Relaxed crystal structures

GdAg8Cd3InSn3Te12S4 (Pm), relaxed in r2SCAN+rVV10:
{"group": "Pm", "cell": {"a": 8.824, "b": 9, "c": 12.546, "beta": 89.37}, "sites": [["Ag", "2c", 0, 0.2287, 0], ["Ag", "2c", 0.4943, 0.2813, 0.0007], ["Ag", "2c", 0.5057, 0.2231, 0.5044], ["Ag", "2c", -0.0067, 0.2757, 0.5044], ["Gd", "1a", 0.2372, 0, 0.2186], ["Cd", "1b", 0.745, 0.5, 0.2389], ["Cd", "1a", 0.747, 0, 0.734], ["Cd", "1b", 0.244, 0.5, 0.7305], ["In", "1a", 0.7607, 0, 0.2403], ["Sn", "1b", 0.2693, 0.5, 0.2363], ["Sn", "1a", 0.2689, 0, 0.7372], ["Sn", "1b", 0.7662, 0.5, 0.7373], ["Te", "1a", 0.5252, 0, 0.094], ["Te", "1b", 0.0163, 0.5, 0.1056], ["Te", "1a", 0.0175, 0, 0.604], ["Te", "1b", 0.5145, 0.5, 0.6049], ["Te", "2c", 0.7525, 0.2483, 0.369], ["Te", "2c", 0.2531, 0.2574, 0.3727], ["Te", "2c", 0.2506, 0.2489, 0.8663], ["Te", "2c", 0.7498, 0.2539, 0.8693], ["S", "1a", -0.0149, 0, 0.1138], ["S", "1b", 0.4987, 0.5, 0.124], ["S", "1a", 0.4987, 0, 0.6238], ["S", "1b", -0.0047, 0.5, 0.6234]]}

EuAg7Cd4InSn3Te12S4 (P1), relaxed in r2SCAN+rVV10:
{"group": "P1", "cell": {"a": 8.632, "b": 8.997, "c": 12.744, "alpha": 90.51, "beta": 87.64, "gamma": 90.35}, "sites": [["Eu", "1a", -0.1158, 0.2175, 0.0518], ["Ag", "1a", -0.0016, 0.7945, -0.0127], ["Ag", "1a", 0.4727, 0.2712, -0.0002], ["Ag", "1a", 0.504, 0.7246, 0.0106], ["Ag", "1a", 0.5132, 0.2271, 0.4946], ["Ag", "1a", 0.4845, 0.7758, 0.5187], ["Ag", "1a", 0.0006, 0.2749, 0.5019], ["Ag", "1a", 0.0164, 0.7159, 0.504], ["Cd", "1a", 0.2794, 0.006, 0.2293], ["Cd", "1a", 0.755, 0.5101, 0.2415], ["Cd", "1a", 0.7402, -0.0086, 0.7189], ["Cd", "1a", 0.2413, 0.4882, 0.7479], ["In", "1a", 0.7882, -0.0288, 0.255], ["Sn", "1a", 0.2832, 0.5041, 0.2387], ["Sn", "1a", 0.2578, 0.0053, 0.7438], ["Sn", "1a", 0.7653, 0.509, 0.7272], ["Te", "1a", 0.5561, 0.0018, 0.1026], ["Te", "1a", 0.0324, 0.5262, 0.1054], ["Te", "1a", 0.0227, -0.0018, 0.5997], ["Te", "1a", 0.505, 0.4972, 0.6058], ["Te", "1a", 0.7707, 0.2448, 0.3591], ["Te", "1a", 0.7529, 0.7386, 0.389], ["Te", "1a", 0.2632, 0.2567, 0.3654], ["Te", "1a", 0.2677, 0.7549, 0.3645], ["Te", "1a", 0.2059, 0.2424, 0.8875], ["Te", "1a", 0.2674, 0.7539, 0.8676], ["Te", "1a", 0.7138, 0.2552, 0.8434], ["Te", "1a", 0.7517, 0.7524, 0.8623], ["S", "1a", 0.0265, 0.9754, 0.1343], ["S", "1a", 0.5164, 0.4951, 0.1198], ["S", "1a", 0.4873, 0.0122, 0.6211], ["S", "1a", 0.0101, 0.4953, 0.6235]]}

EuAg7Cd4InSn3Te12S4 (P1), relaxed in r2SCANh:
{"group": "P1", "cell": {"a": 8.693, "b": 9.011, "c": 13.002, "alpha": 90.64, "beta": 88.14, "gamma": 91.01}, "sites": [["Eu", "1a", -0.086, 0.1992, 0.0273], ["Ag", "1a", 0.0024, 0.7788, -0.0071], ["Ag", "1a", 0.4741, 0.2734, 0.0038], ["Ag", "1a", 0.51, 0.7283, 0.0107], ["Ag", "1a", 0.5112, 0.2257, 0.4998], ["Ag", "1a", 0.4844, 0.7755, 0.5087], ["Ag", "1a", 0.0078, 0.276, 0.5012], ["Ag", "1a", 0.0032, 0.7179, 0.5014], ["Cd", "1a", 0.2823, 0.0025, 0.2293], ["Cd", "1a", 0.7481, 0.4969, 0.2453], ["Cd", "1a", 0.7415, -0.0085, 0.7217], ["Cd", "1a", 0.2447, 0.4965, 0.7414], ["In", "1a", 0.7894, -0.022, 0.2535], ["Sn", "1a", 0.2779, 0.5027, 0.2396], ["Sn", "1a", 0.2603, -0.0018, 0.7396], ["Sn", "1a", 0.7654, 0.5093, 0.7263], ["Te", "1a", 0.5588, 0.0061, 0.1039], ["Te", "1a", 0.0256, 0.5122, 0.1117], ["Te", "1a", 0.0223, -0.0018, 0.6028], ["Te", "1a", 0.509, 0.5019, 0.6051], ["Te", "1a", 0.7681, 0.2403, 0.3667], ["Te", "1a", 0.7485, 0.7402, 0.3805], ["Te", "1a", 0.266, 0.2566, 0.3627], ["Te", "1a", 0.2588, 0.7514, 0.363], ["Te", "1a", 0.2213, 0.241, 0.8732], ["Te", "1a", 0.2672, 0.7558, 0.8673], ["Te", "1a", 0.7048, 0.2586, 0.8398], ["Te", "1a", 0.7556, 0.7492, 0.8612], ["S", "1a", 0.0265, 0.9668, 0.1382], ["S", "1a", 0.5065, 0.4991, 0.1245], ["S", "1a", 0.4873, 0.0045, 0.6232], ["S", "1a", 0.006, 0.4987, 0.625]]}

Ag8Cd3InCmSn3Te12S4 (Pm), relaxed in r2SCAN+rVV10:
{"group": "Pm", "cell": {"a": 8.556, "b": 8.948, "c": 12.671, "beta": 87.45}, "sites": [["Ag", "2c", 0, 0.2246, 0], ["Ag", "2c", 0.4749, 0.2587, 0.0132], ["Ag", "2c", 0.5353, 0.2254, 0.5013], ["Ag", "2c", -0.0007, 0.2798, 0.503], ["Cm", "1a", 0.0693, 0, 0.2862], ["Cd", "1b", 0.7454, 0.5, 0.2278], ["Cd", "1a", 0.727, 0, 0.7406], ["Cd", "1b", 0.2149, 0.5, 0.7216], ["In", "1a", 0.6656, 0, 0.2141], ["Sn", "1b", 0.2658, 0.5, 0.2394], ["Sn", "1a", 0.2564, 0, 0.7283], ["Sn", "1b", 0.7316, 0.5, 0.7449], ["Te", "1a", 0.3845, 0, 0.1197], ["Te", "1b", 0.0267, 0.5, 0.0984], ["Te", "1a", -0.0008, 0, 0.599], ["Te", "1b", 0.5011, 0.5, 0.5993], ["Te", "2c", 0.7707, 0.2328, 0.3457], ["Te", "2c", 0.268, 0.2584, 0.3749], ["Te", "2c", 0.2471, 0.2498, 0.8547], ["Te", "2c", 0.7382, 0.2518, 0.8752], ["S", "1a", -0.0769, 0, 0.1036], ["S", "1b", 0.4976, 0.5, 0.1191], ["S", "1a", 0.4985, 0, 0.6157], ["S", "1b", -0.0365, 0.5, 0.6216]]}

Ag8Cd3MnSn4Te12S4 (Pm), relaxed in r2SCAN+rVV10:
{"group": "Pm", "cell": {"a": 8.687, "b": 8.879, "c": 12.639, "beta": 89.39}, "sites": [["Ag", "2c", 0, 0.2193, 0], ["Ag", "2c", 0.5007, 0.2738, 0.0003], ["Ag", "2c", 0.4945, 0.2228, 0.4972], ["Ag", "2c", 0.0058, 0.2782, 0.4969], ["Mn", "1a", 0.2402, 0, 0.2233], ["Cd", "1b", 0.7478, 0.5, 0.2284], ["Cd", "1a", 0.748, 0, 0.7273], ["Cd", "1b", 0.2487, 0.5, 0.7297], ["Sn", "1a", 0.768, 0, 0.2377], ["Sn", "1b", 0.2687, 0.5, 0.2331], ["Sn", "1a", 0.269, 0, 0.7343], ["Sn", "1b", 0.77, 0.5, 0.734], ["Te", "1a", 0.5122, 0, 0.1063], ["Te", "1b", 0.0172, 0.5, 0.0986], ["Te", "1a", 0.0188, 0, 0.599], ["Te", "1b", 0.5176, 0.5, 0.5993], ["Te", "2c", 0.753, 0.2498, 0.367], ["Te", "2c", 0.2528, 0.2436, 0.3576], ["Te", "2c", 0.2532, 0.2476, 0.8657], ["Te", "2c", 0.7531, 0.2509, 0.865], ["S", "1a", 0.0032, 0, 0.1248], ["S", "1b", 0.4995, 0.5, 0.1187], ["S", "1a", 0.4984, 0, 0.6187], ["S", "1b", 0.0011, 0.5, 0.6191]]}

Ag8Cd3MnSn3SiTe12S4 (Pm), relaxed in r2SCAN+rVV10:
{"group": "Pm", "cell": {"a": 8.628, "b": 8.815, "c": 12.564, "beta": 89.33}, "sites": [["Ag", "2c", 0, 0.2117, 0.003], ["Ag", "2c", 0.5061, 0.2669, 0.0036], ["Ag", "2c", 0.5077, 0.2208, 0.4924], ["Ag", "2c", 0.0049, 0.2781, 0.4921], ["Mn", "1a", 0.246, 0, 0.2231], ["Cd", "1b", 0.76, 0.5, 0.2273], ["Cd", "1a", 0.7598, 0, 0.7252], ["Cd", "1b", 0.2566, 0.5, 0.7299], ["Si", "1a", 0.7781, 0, 0.2353], ["Sn", "1b", 0.2788, 0.5, 0.2309], ["Sn", "1a", 0.2788, 0, 0.7343], ["Sn", "1b", 0.777, 0.5, 0.732], ["Te", "1a", 0.5374, 0, 0.1173], ["Te", "1b", 0.028, 0.5, 0.095], ["Te", "1a", 0.0299, 0, 0.5966], ["Te", "1b", 0.5248, 0.5, 0.5954], ["Te", "2c", 0.7612, 0.2314, 0.3541], ["Te", "2c", 0.2595, 0.2442, 0.3569], ["Te", "2c", 0.2571, 0.2463, 0.8687], ["Te", "2c", 0.7571, 0.2506, 0.864], ["S", "1a", -0.0121, 0, 0.1372], ["S", "1b", 0.5106, 0.5, 0.1171], ["S", "1a", 0.5085, 0, 0.6177], ["S", "1b", 0.0085, 0.5, 0.6158]]}

Ag8Cd3MnSn4Te12SeS3 (Pm), relaxed in r2SCAN+rVV10:
{"group": "Pm", "cell": {"a": 8.723, "b": 8.898, "c": 12.669, "beta": 89.42}, "sites": [["Ag", "2c", 0, 0.2324, -0.003], ["Ag", "2c", 0.5002, 0.2735, 0.0082], ["Ag", "2c", 0.491, 0.2214, 0.5036], ["Ag", "2c", -0.0001, 0.2778, 0.5034], ["Mn", "1a", 0.25, 0, 0.2355], ["Cd", "1b", 0.7449, 0.5, 0.2371], ["Cd", "1a", 0.7468, 0, 0.7328], ["Cd", "1b", 0.2498, 0.5, 0.7322], ["Sn", "1a", 0.7683, 0, 0.2438], ["Sn", "1b", 0.2676, 0.5, 0.2398], ["Sn", "1a", 0.2675, 0, 0.74], ["Sn", "1b", 0.7678, 0.5, 0.7382], ["Te", "1a", 0.5128, 0, 0.1132], ["Te", "1b", 0.014, 0.5, 0.1079], ["Te", "1a", 0.0173, 0, 0.6053], ["Te", "1b", 0.5182, 0.5, 0.6024], ["Te", "2c", 0.7487, 0.2485, 0.3738], ["Te", "2c", 0.2491, 0.2459, 0.366], ["Te", "2c", 0.2572, 0.2495, 0.8693], ["Te", "2c", 0.7488, 0.2519, 0.8693], ["Se", "1a", 0.01, 0, 0.1236], ["S", "1b", 0.4979, 0.5, 0.1258], ["S", "1a", 0.4965, 0, 0.6252], ["S", "1b", -0.0005, 0.5, 0.6251]]}

Ag16Cd7Mn2Sn7Te24S6I2 (Cm), relaxed in r2SCAN+rVV10:
{"group": "Cm", "cell": {"a": 17.657, "b": 17.849, "c": 12.714, "beta": 89.47}, "sites": [["Ag", "4b", -0.0002, 0.1338, -0.0397], ["Ag", "4b", 0.5, 0.1102, -0.012], ["Ag", "4b", 0.2525, 0.1383, -0.0026], ["Ag", "4b", 0.7377, 0.139, -0.004], ["Ag", "4b", 0.2469, 0.1097, 0.4888], ["Ag", "4b", 0.7473, 0.1328, 0.4687], ["Ag", "4b", 0.0033, 0.1385, 0.4984], ["Ag", "4b", 0.493, 0.136, 0.4996], ["Mn", "2a", 0.1348, 0, 0.2305], ["Cd", "2a", 0.6152, 0, 0.2239], ["Cd", "4b", 0.3684, 0.2477, 0.2211], ["Cd", "2a", 0.3721, 0, 0.7192], ["Cd", "2a", 0.8876, 0, 0.7371], ["Cd", "4b", 0.118, 0.256, 0.7294], ["Sn", "2a", 0.3836, 0, 0.2301], ["Sn", "2a", 0.8637, 0, 0.2433], ["Sn", "4b", 0.129, 0.2489, 0.227], ["Sn", "2a", 0.1362, 0, 0.7283], ["Mn", "2a", 0.6204, 0, 0.7313], ["Sn", "4b", 0.38, 0.2482, 0.727], ["Te", "2a", 0.2572, 0, 0.0993], ["Te", "2a", 0.7502, 0, 0.0951], ["Te", "4b", 0.0032, 0.2529, 0.0962], ["Te", "2a", 0.0108, 0, 0.5973], ["Te", "2a", 0.5036, 0, 0.5985], ["Te", "4b", 0.253, 0.245, 0.5979], ["Te", "4b", 0.3733, 0.1244, 0.3593], ["Te", "4b", 0.8809, 0.1276, 0.3604], ["Te", "4b", 0.1237, 0.1228, 0.3558], ["Te", "4b", 0.6164, 0.1277, 0.3586], ["Te", "4b", 0.1331, 0.1251, 0.8557], ["Te", "4b", 0.6236, 0.1194, 0.8567], ["Te", "4b", 0.3744, 0.1254, 0.8596], ["Te", "4b", 0.8656, 0.1287, 0.86], ["I", "2a", 0.0025, 0, 0.1054], ["S", "2a", 0.4945, 0, 0.1122], ["S", "4b", 0.2444, 0.2501, 0.1163], ["S", "2a", 0.2476, 0, 0.6127], ["I", "2a", 0.7509, 0, 0.603], ["S", "4b", -0.0046, 0.2499, 0.6163]]}

Ag16Cd7Mn2Sn7Te24S6I2 (Cm), relaxed in r2SCAN:
{"group": "Cm", "cell": {"a": 17.783, "b": 17.961, "c": 12.807, "beta": 89.47}, "sites": [["Ag", "4b", -0.0002, 0.1361, -0.0397], ["Ag", "4b", 0.4991, 0.1106, -0.0123], ["Ag", "4b", 0.2516, 0.1379, -0.003], ["Ag", "4b", 0.7382, 0.1386, -0.005], ["Ag", "4b", 0.2469, 0.1103, 0.4893], ["Ag", "4b", 0.7468, 0.1331, 0.469], ["Ag", "4b", 0.0024, 0.1383, 0.4982], ["Ag", "4b", 0.4931, 0.135, 0.4996], ["Mn", "2a", 0.134, 0, 0.2326], ["Cd", "2a", 0.6135, 0, 0.2245], ["Cd", "4b", 0.3665, 0.2475, 0.2222], ["Cd", "2a", 0.3702, 0, 0.7198], ["Cd", "2a", 0.8862, 0, 0.7371], ["Cd", "4b", 0.1165, 0.2561, 0.73], ["Sn", "2a", 0.3825, 0, 0.2297], ["Sn", "2a", 0.8628, 0, 0.2433], ["Sn", "4b", 0.1283, 0.2489, 0.2269], ["Sn", "2a", 0.135, 0, 0.728], ["Mn", "2a", 0.6185, 0, 0.7334], ["Sn", "4b", 0.3792, 0.2481, 0.7266], ["Te", "2a", 0.2559, 0, 0.1007], ["Te", "2a", 0.7492, 0, 0.0966], ["Te", "4b", 0.002, 0.2532, 0.0982], ["Te", "2a", 0.0096, 0, 0.5981], ["Te", "2a", 0.5019, 0, 0.6006], ["Te", "4b", 0.2522, 0.2453, 0.5989], ["Te", "4b", 0.3729, 0.1238, 0.3592], ["Te", "4b", 0.8796, 0.1272, 0.3601], ["Te", "4b", 0.1234, 0.1234, 0.3561], ["Te", "4b", 0.6164, 0.128, 0.3582], ["Te", "4b", 0.1322, 0.1249, 0.855], ["Te", "4b", 0.6228, 0.1198, 0.8576], ["Te", "4b", 0.3736, 0.1259, 0.8591], ["Te", "4b", 0.8662, 0.129, 0.8594], ["I", "2a", 0.0015, 0, 0.1073], ["S", "2a", 0.493, 0, 0.1125], ["S", "4b", 0.243, 0.2501, 0.1161], ["S", "2a", 0.2459, 0, 0.6128], ["I", "2a", 0.7489, 0, 0.6045], ["S", "4b", -0.006, 0.25, 0.6161]]}
